Relaxed structures: C2/m CuAl(10-1) on P6/mmm ZrB2(10-11)

3 cells of CuAl(10-1) on 8 of ZrB2(10-11), with [101] along [2-1-1-3]; the film is strained by −0.2% and −4.7% in the plane and +2.2% along its normal. The learned potential PET-MAD placed the film on the substrate, for up to three pairs of terminations. DFT then relaxed up to 6 Å on each side of the interface, with the rest of the substrate held and the rest of the film rigid, and the same atoms of each slab alone.

The interface (60 Al, 96 B, 60 Cu and 48 Zr atoms), relaxed in r2SCAN+rVV10:
264
Lattice="-3.1646 -8.965 0 11.076 -4.4825 0 0 0 40.32" pbc="T T F"
B 4.748 -10.978 7.25
B 7.913 -10.978 7.25
B 0.002 -6.495 7.25
B 3.166 -6.495 7.25
B 6.331 -6.495 7.25
B 9.495 -6.495 7.25
B 1.584 -2.013 7.25
B 4.748 -2.013 7.25
Zr -1.582 -8.394 7.498
Zr 1.583 -8.394 7.498
Zr 4.747 -8.394 7.498
Zr 7.912 -8.394 7.498
Zr 0.001 -3.911 7.498
Zr 3.165 -3.911 7.498
Zr 6.33 -3.911 7.498
Zr 9.494 -3.911 7.498
B 3.166 -10.367 7.727
B 6.331 -10.367 7.727
B -1.581 -5.885 7.727
B 1.584 -5.885 7.727
B 4.749 -5.885 7.727
B 7.913 -5.885 7.727
B 0.002 -1.402 7.727
B 3.166 -1.402 7.727
B 0.001 -9.221 9.277
B 3.165 -9.221 9.277
B 6.33 -9.221 9.277
B -1.582 -4.738 9.277
B 1.583 -4.738 9.277
B 4.747 -4.738 9.277
B 7.912 -4.738 9.277
B 0.001 -0.256 9.277
Zr 4.746 -11.183 9.673
Zr 7.911 -11.183 9.673
Zr 0 -6.7 9.673
Zr 3.164 -6.7 9.673
Zr 6.329 -6.7 9.673
Zr 9.493 -6.7 9.673
Zr 1.582 -2.218 9.673
Zr 4.746 -2.218 9.673
B -1.583 -8.658 9.982
B 1.582 -8.658 9.982
B 4.746 -8.658 9.982
B 7.911 -8.658 9.982
B 0 -4.175 9.982
B 3.164 -4.175 9.982
B 6.329 -4.175 9.982
B 9.493 -4.175 9.982
B 6.33 -12.025 11.452
B -1.582 -7.543 11.452
B 1.583 -7.543 11.452
B 4.747 -7.543 11.452
B 7.912 -7.543 11.452
B 0 -3.06 11.452
B 3.165 -3.06 11.452
B 6.33 -3.06 11.452
Zr 0 -9.498 11.806
Zr 3.165 -9.498 11.806
Zr 6.329 -9.498 11.806
Zr -1.582 -5.016 11.806
Zr 1.582 -5.016 11.806
Zr 4.747 -5.016 11.806
Zr 7.912 -5.016 11.806
Zr 0 -0.533 11.806
B 4.747 -11.471 12.163
B 7.911 -11.471 12.163
B 0 -6.989 12.163
B 3.165 -6.989 12.163
B 6.329 -6.989 12.163
B 9.494 -6.989 12.163
B 1.582 -2.506 12.163
B 4.747 -2.506 12.163
B 1.582 -10.354 13.609
B 4.747 -10.354 13.609
B 7.911 -10.354 13.609
B 0 -5.872 13.609
B 3.165 -5.872 13.609
B 6.329 -5.872 13.609
B 9.494 -5.872 13.609
B 1.582 -1.389 13.609
Zr 6.334 -12.316 13.971
Zr -1.581 -7.837 13.978
Zr 1.575 -7.832 13.971
Zr 4.75 -7.832 13.956
Zr 7.915 -7.832 13.965
Zr -0.002 -3.353 13.976
Zr 3.163 -3.348 13.974
Zr 6.329 -3.346 13.966
B -0.003 -9.793 14.334
B 3.162 -9.79 14.318
B 6.335 -9.791 14.32
B -1.581 -5.31 14.332
B 1.574 -5.307 14.332
B 4.747 -5.302 14.322
B 7.917 -5.305 14.324
B 0.001 -0.828 14.336
B 7.914 -13.165 15.812
B -0.006 -8.684 15.808
B 3.165 -8.671 15.756
B 6.335 -8.672 15.77
B 9.49 -8.677 15.794
B 1.576 -4.19 15.807
B 4.744 -4.182 15.79
B 7.915 -4.191 15.79
Zr 4.758 -10.63 16.113
Zr 7.916 -10.64 16.136
Zr 9.492 -6.151 16.146
Zr 3.159 -6.143 16.113
Zr 6.336 -6.138 16.111
Zr 1.59 -10.633 16.158
Zr -0.015 -6.161 16.173
Zr 1.576 -1.67 16.151
B 4.763 -8.103 16.446
B 6.335 -12.601 16.511
B -1.585 -8.128 16.54
B 1.573 -8.118 16.492
B 7.906 -8.104 16.488
B -0.008 -3.637 16.524
B 3.159 -3.613 16.512
B 6.336 -3.615 16.492
B 4.753 -6.959 17.84
B 3.19 -11.443 17.939
B 6.324 -11.445 17.906
B 1.583 -6.982 17.92
B 7.891 -6.961 17.924
B -0.013 -2.484 17.931
B -1.596 -7.016 18.008
B 3.164 -2.496 18.01
Zr 3.219 -8.887 18.206
Zr 6.302 -8.933 18.278
Zr 9.433 -8.917 18.311
Zr 1.608 -4.443 18.335
Zr 4.748 -4.423 18.277
Zr 7.874 -4.411 18.305
Zr 7.907 -13.412 18.396
Zr 0.042 -8.977 18.361
B 3.156 -6.381 18.512
B 4.751 -10.904 18.589
B 7.881 -10.884 18.59
B 6.297 -6.365 18.562
B 9.441 -6.377 18.63
B 1.571 -1.945 18.605
B -0.011 -6.476 18.673
B 4.813 -1.971 18.65
Cu 6.21 -11.592 20.022
Al 4.526 -6.918 20.007
Cu -0.123 -2.79 20.015
Al 7.642 -7.267 20.14
Al 1.658 -7.271 20.187
Cu 2.386 -9.603 20.503
Cu -0.978 -7.617 20.502
Al -0.095 -5.231 20.503
Cu 6.332 -5.11 20.647
Al 9.361 -5.18 20.673
Al 4.797 -2.889 20.709
Al 1.434 -1.119 20.7
Al 8.19 -10.316 20.78
Al 4.891 -9.436 20.922
Cu 4.063 -11.743 21.25
Cu 7.887 -12.706 21.483
Cu 0.37 -9.704 21.607
Cu 9.237 -8.333 21.635
Cu 2.591 -3.244 21.567
Cu 1.794 -5.592 21.899
Cu 5.649 -7.164 21.972
Al 4.17 -5.124 22.232
Cu 3.181 -7.645 22.308
Al 7.893 -6.303 22.543
Al 0.394 -3.449 22.455
Cu 7.021 -9.002 22.582
Al 6.165 -11.343 22.719
Cu -0.611 -6.053 22.654
Al 2.6 -10.048 22.838
Al -1.236 -8.402 22.949
Al 10.432 -4.893 23.544
Al 6.851 -3.481 23.561
Al 3.087 -1.854 23.643
Cu 9.625 -7.303 23.916
Cu 5.939 -5.769 23.927
Cu 2.259 -4.282 23.901
Al 5.038 -8.328 24.014
Al 1.378 -6.808 24.019
Al 8.753 -9.693 24.148
Cu 3.663 -6.286 24.811
Cu 2.845 -8.56 24.931
Cu 7.321 -7.733 24.864
Cu -0.009 -4.782 24.875
Al 4.461 -4.056 24.882
Cu 5.746 -12.305 25.034
Cu 6.535 -10.037 24.953
Cu -0.847 -7.033 24.987
Al 8.141 -5.54 25.043
Al 0.734 -2.546 24.957
Cu 2.054 -10.845 25.081
Cu -1.66 -9.34 25.167
Al 8.001 -11.864 25.839
Al 4.309 -10.37 25.839
Al 0.617 -8.876 25.839
Cu 10.321 -5.32 26.108
Cu 6.629 -3.826 26.108
Cu 2.937 -2.332 26.108
Al 9.485 -7.702 26.323
Al 5.793 -6.207 26.323
Al 2.101 -4.713 26.323
Al 7.015 -8.675 27.104
Al 3.323 -7.181 27.104
Al -0.369 -5.686 27.104
Cu 6.178 -11.059 27.322
Cu 2.486 -9.565 27.322
Cu -1.206 -8.071 27.322
Al 8.499 -4.515 27.594
Al 4.807 -3.021 27.594
Al 1.115 -1.527 27.594
Cu 7.611 -13.006 28.297
Cu 3.919 -11.512 28.297
Cu 0.227 -10.018 28.297
Cu 9.953 -6.332 28.416
Cu 6.261 -4.838 28.416
Cu 2.569 -3.343 28.416
Al 8.368 -10.815 28.478
Al 4.676 -9.321 28.478
Cu 9.137 -8.622 28.538
Al 0.984 -7.827 28.478
Cu 5.445 -7.128 28.538
Cu 1.753 -5.633 28.538
Al 7.729 -6.624 29.304
Al 4.037 -5.13 29.304
Al 0.345 -3.636 29.304
Cu 6.878 -9.055 29.555
Cu 3.186 -7.561 29.555
Cu -0.506 -6.067 29.555
Al 6.022 -11.502 29.773
Al 2.33 -10.008 29.773
Al -1.362 -8.514 29.773
Al 10.366 -4.993 30.525
Al 6.674 -3.499 30.525
Al 2.982 -2.005 30.525
Cu 9.581 -7.331 30.732
Cu 5.889 -5.837 30.732
Cu 2.197 -4.343 30.732
Al 8.737 -9.723 31.121
Al 5.045 -8.229 31.121
Al 1.353 -6.734 31.121
Cu 6.485 -10.111 31.822
Cu 2.793 -8.617 31.822
Cu 7.299 -7.813 31.82
Cu -0.899 -7.123 31.822
Cu 3.607 -6.319 31.82
Cu -0.085 -4.825 31.82
Cu 5.664 -12.384 32.011
Cu 1.972 -10.89 32.011
Cu -1.72 -9.396 32.011
Al 8.049 -5.63 32.129
Al 4.357 -4.136 32.129
Al 0.665 -2.642 32.129
Al 7.934 -11.972 32.544
Al 4.242 -10.477 32.544
Al 0.55 -8.983 32.544
Cu 10.269 -5.372 32.962
Cu 6.577 -3.877 32.962
Cu 2.885 -2.383 32.962
Al 9.388 -7.786 33.164
Al 5.696 -6.292 33.164
Al 2.005 -4.797 33.164

The strained slab of C2/m CuAl(10-1) alone (60 Al and 60 Cu atoms), relaxed in r2SCAN+rVV10:
120
Lattice="-3.1646 -8.965 0 11.076 -4.4825 0 0 0 25.92" pbc="T T F"
Al 7.107 -8.587 6.492
Al 3.414 -7.092 6.492
Al -0.279 -5.598 6.492
Cu 6.216 -11.006 6.665
Cu 2.524 -9.511 6.665
Cu -1.168 -8.017 6.665
Al 8.554 -4.4 7.123
Al 4.862 -2.905 7.123
Al 1.17 -1.411 7.123
Al 8.439 -10.742 7.504
Al 4.747 -9.247 7.501
Al 1.055 -7.753 7.502
Cu 7.661 -12.946 7.638
Cu 3.969 -11.451 7.638
Cu 0.277 -9.957 7.638
Cu 9.999 -6.262 7.813
Cu 6.307 -4.768 7.812
Cu 2.615 -3.274 7.812
Cu 9.182 -8.568 7.874
Cu 5.49 -7.074 7.875
Cu 1.798 -5.58 7.874
Al 7.752 -6.644 8.539
Al 4.06 -5.15 8.539
Al 0.368 -3.656 8.539
Cu 6.901 -9.031 8.939
Cu 3.208 -7.537 8.939
Cu -0.483 -6.042 8.938
Al 6.124 -11.372 9.112
Al 2.432 -9.878 9.112
Al -1.26 -8.384 9.112
Al 10.467 -4.864 9.876
Al 6.775 -3.37 9.876
Al 3.083 -1.876 9.876
Cu 9.616 -7.309 10.106
Cu 5.924 -5.814 10.107
Cu 2.232 -4.321 10.106
Al 8.765 -9.727 10.344
Al 5.073 -8.233 10.343
Al 1.38 -6.739 10.344
Cu 7.349 -7.747 11.133
Cu 3.657 -6.253 11.133
Cu -0.035 -4.758 11.133
Cu 6.537 -10.035 11.245
Cu 2.845 -8.541 11.244
Cu -0.847 -7.047 11.244
Al 8.126 -5.552 11.17
Al 4.433 -4.058 11.17
Al 0.742 -2.563 11.17
Cu 5.717 -12.329 11.343
Cu 2.025 -10.835 11.343
Cu -1.667 -9.341 11.343
Al 7.989 -11.863 12.084
Al 4.297 -10.369 12.084
Al 0.605 -8.875 12.084
Cu 10.31 -5.32 12.353
Cu 6.618 -3.825 12.353
Cu 2.926 -2.331 12.353
Al 9.473 -7.701 12.568
Al 5.782 -6.207 12.568
Al 2.09 -4.713 12.568
Al 7.003 -8.674 13.349
Al 3.311 -7.18 13.349
Al -0.381 -5.686 13.349
Cu 6.166 -11.059 13.566
Cu 2.474 -9.565 13.566
Cu -1.218 -8.07 13.566
Al 8.487 -4.515 13.838
Al 4.795 -3.021 13.838
Al 1.103 -1.526 13.838
Cu 7.599 -13.005 14.541
Cu 3.907 -11.511 14.541
Cu 0.215 -10.017 14.541
Al 8.357 -10.815 14.722
Al 4.665 -9.32 14.722
Al 0.973 -7.826 14.722
Cu 9.942 -6.331 14.66
Cu 6.25 -4.837 14.66
Cu 2.558 -3.343 14.66
Cu 9.126 -8.621 14.783
Cu 5.434 -7.127 14.783
Cu 1.742 -5.633 14.783
Al 7.717 -6.624 15.549
Al 4.025 -5.129 15.549
Al 0.333 -3.635 15.549
Cu 6.867 -9.054 15.799
Cu 3.175 -7.56 15.799
Cu -0.517 -6.066 15.799
Al 6.01 -11.501 16.017
Al 2.318 -10.007 16.017
Al -1.374 -8.513 16.017
Al 10.354 -4.992 16.769
Al 6.662 -3.498 16.769
Al 2.97 -2.004 16.769
Cu 9.57 -7.331 16.976
Cu 5.878 -5.836 16.976
Cu 2.186 -4.342 16.976
Al 8.725 -9.722 17.365
Al 5.033 -8.228 17.365
Al 1.341 -6.734 17.365
Cu 6.473 -10.111 18.066
Cu 2.781 -8.616 18.066
Cu 7.287 -7.812 18.065
Cu -0.911 -7.122 18.066
Cu 3.595 -6.318 18.065
Cu -0.097 -4.824 18.065
Cu 5.652 -12.383 18.256
Cu 1.96 -10.889 18.256
Cu -1.732 -9.395 18.256
Al 8.037 -5.63 18.373
Al 4.345 -4.136 18.373
Al 0.653 -2.641 18.373
Al 7.922 -11.971 18.788
Al 4.23 -10.477 18.788
Al 0.538 -8.983 18.788
Cu 10.257 -5.371 19.206
Cu 6.565 -3.877 19.206
Cu 2.873 -2.383 19.206
Al 9.377 -7.785 19.409
Al 5.685 -6.291 19.409
Al 1.993 -4.797 19.409
